Relaxed structures: Ibam SiSe2(100) on Fd-3m MgAl2O4(111)

1 cell of SiSe2(100) on 2 of MgAl2O4(111), with [001] along [1-10]; the film is strained by +2.4% and −2.6% in the plane and −0.5% along its normal. The learned potential PET-MAD placed the film on the substrate, for up to three pairs of terminations. DFT then relaxed up to 6 Å on each side of the interface, with the rest of the substrate held and the rest of the film rigid, and the same atoms of each slab alone.

The interface (32 Al, 16 Mg, 64 O, 24 Se and 12 Si atoms), relaxed in r2SCAN+rVV10:
148
Lattice="-2.8502 4.9368 0 -8.5507 -4.9368 0 0 0 51.2" pbc="T T F"
Al -5.713 3.282 6.828
Mg -5.799 -3.348 7.206
Mg -2.748 1.707 7.281
O -4.177 -2.411 7.628
O -2.879 -0.136 7.61
O -4.407 2.514 7.616
O -7.181 -2.414 7.908
O -8.531 -0.075 7.911
O -5.688 0.008 7.944
O -2.866 4.926 7.936
O -9.865 -2.407 7.953
Al -8.509 -3.26 8.808
Al -9.927 -0.804 8.807
Al -7.168 -0.848 8.777
Al -4.369 -0.79 8.914
Al -1.313 -0.759 8.941
Al -5.72 1.55 8.916
O -2.849 -1.643 9.703
O -8.523 -1.63 9.886
O -7.317 -4.224 10.035
O -5.647 -1.461 10.047
O -1.308 0.702 10.042
O -6.938 0.78 10.049
O -4.382 0.762 9.986
O -2.896 3.453 10.042
Mg -5.743 -3.316 10.616
Mg -2.808 1.669 10.665
Al -8.542 -4.932 11.218
Al -5.72 -0.011 11.238
Mg -2.849 -1.645 11.731
Mg -8.552 -1.647 11.779
O -8.551 -3.468 12.46
O -10.129 -0.734 12.46
O -6.972 -0.734 12.46
O -4.429 -0.734 12.46
O -1.272 -0.734 12.46
O -5.7 1.469 12.46
O -5.7 -3.291 12.585
O -2.85 1.646 12.585
Al -7.126 -4.114 13.561
Al -5.7 -1.646 13.561
Al -7.126 0.823 13.561
Al -4.275 0.823 13.561
Al -1.425 0.823 13.561
Al -2.85 3.291 13.561
O -5.7 0 14.537
O 0 0 14.537
O -6.972 -2.557 14.662
O -4.429 -2.557 14.662
O -8.551 0.177 14.662
O -2.85 0.177 14.662
O -4.122 2.38 14.662
O -1.578 2.38 14.662
Mg -8.551 -1.646 15.306
Mg -2.85 -1.646 15.306
Al -5.7 -3.291 15.888
Al -2.85 1.646 15.888
Mg -5.7 0 16.47
Mg 0 0 16.47
O -6.972 -4.026 17.114
O -5.701 -1.823 17.114
O -7.279 0.911 17.114
O -4.122 0.911 17.114
O -1.578 0.911 17.114
O -2.85 3.114 17.114
O -8.551 -1.646 17.239
O -2.85 -1.646 17.239
Al -7.126 -2.468 18.215
Al -4.275 -2.468 18.215
Al -8.551 0 18.215
Al -2.85 0 18.215
Al -4.275 2.468 18.215
Al -1.425 2.468 18.215
O -5.7 -3.291 19.191
O -2.85 1.646 19.191
O -8.551 -3.114 19.316
O -9.823 -0.911 19.316
O -7.279 -0.911 19.316
O -4.122 -0.911 19.316
O -1.578 -0.911 19.316
O -5.7 1.822 19.316
Mg -8.547 -4.935 19.98
Mg -5.704 -0.002 20.003
Al -8.569 -1.656 20.549
Al -2.833 -1.636 20.522
Mg -5.744 -3.317 21.09
Mg -2.813 1.667 21.142
O -9.793 -2.363 21.769
O -7.249 -2.36 21.752
O -4.169 -2.407 21.794
O -8.518 -0.161 21.752
O -2.894 -0.187 21.762
O -4.46 2.524 21.762
O -0.022 -0.013 21.893
O -5.686 0.008 22.037
Al -7.233 -0.885 22.82
Al -4.213 -0.86 22.845
Al -5.701 1.718 22.845
Al -8.586 -3.319 22.98
Al -10.018 -0.84 22.98
Al -1.381 -0.798 22.955
O -7.264 -4.194 23.875
O -2.876 -1.66 23.854
O -8.521 -1.629 23.866
O -1.37 0.747 23.889
O -2.889 3.376 23.889
O -5.67 -1.503 24.075
O -6.987 0.778 24.075
O -4.397 0.752 24.222
Mg -5.787 -3.341 24.383
Mg -2.767 1.694 24.534
Al -5.746 -0.026 24.931
Se -2.886 -1.666 26.401
Se -6.334 -0.367 27.286
Si -4.194 -0.884 28.12
Si -5.713 1.746 28.12
Se -3.692 1.16 29.018
Se -4.456 -2.573 29.633
Se -8.369 -1.521 29.914
Se -0.48 -0.269 29.873
Si -8.715 -3.371 31.181
Si -10.139 -0.903 31.196
Se -6.953 -3.989 32.475
Se -1.926 2.183 32.474
Se -2.676 -1.517 32.888
Se -6.209 -0.286 32.888
Si -4.443 -0.904 34.182
Si -5.864 1.566 34.164
Se -4.777 -2.754 35.462
Se -4.103 0.948 35.463
Se -8.376 -1.517 35.876
Se -0.508 -0.286 35.876
Si -8.714 -3.371 37.152
Si -10.143 -0.903 37.17
Se -1.926 2.183 38.449
Se -6.953 -3.989 38.451
Se -2.676 -1.517 38.863
Se -6.209 -0.286 38.864
Si -4.443 -0.903 40.148
Si -5.868 1.566 40.135
Se -4.781 -2.748 41.428
Se -4.105 0.944 41.428
Se -8.366 -1.518 41.863
Se -0.543 -0.291 41.875
Si -8.724 -3.371 43.131
Si -10.151 -0.904 43.129
Se -6.944 -3.99 44.396
Se -1.948 2.188 44.405

The strained slab of Ibam SiSe2(100) alone (24 Se and 12 Si atoms), relaxed in r2SCAN+rVV10:
36
Lattice="-2.8502 4.9368 0 -8.5507 -4.9368 0 0 0 30.72" pbc="T T F"
Se -2.68 -1.527 6.632
Se -6.233 -0.286 6.627
Si -4.458 -0.907 7.899
Si -5.884 1.56 7.901
Se -4.826 -2.763 9.157
Se -4.097 0.946 9.164
Se -8.39 -1.528 9.594
Se -0.514 -0.283 9.594
Si -8.727 -3.376 10.874
Si -10.153 -0.907 10.888
Se -6.965 -3.992 12.163
Se -1.939 2.18 12.162
Se -2.688 -1.521 12.576
Se -6.221 -0.29 12.576
Si -4.455 -0.907 13.871
Si -5.876 1.563 13.853
Se -4.789 -2.757 15.15
Se -4.115 0.945 15.151
Se -8.389 -1.521 15.564
Se -0.521 -0.29 15.564
Si -8.726 -3.374 16.841
Si -10.156 -0.907 16.858
Se -6.965 -3.992 18.139
Se -1.939 2.18 18.138
Se -2.688 -1.521 18.552
Se -6.221 -0.29 18.552
Si -4.455 -0.907 19.836
Si -5.88 1.563 19.823
Se -4.794 -2.751 21.116
Se -4.118 0.941 21.116
Se -8.379 -1.521 21.552
Se -0.556 -0.295 21.563
Si -8.737 -3.374 22.819
Si -10.164 -0.908 22.817
Se -6.957 -3.993 24.084
Se -1.961 2.185 24.093
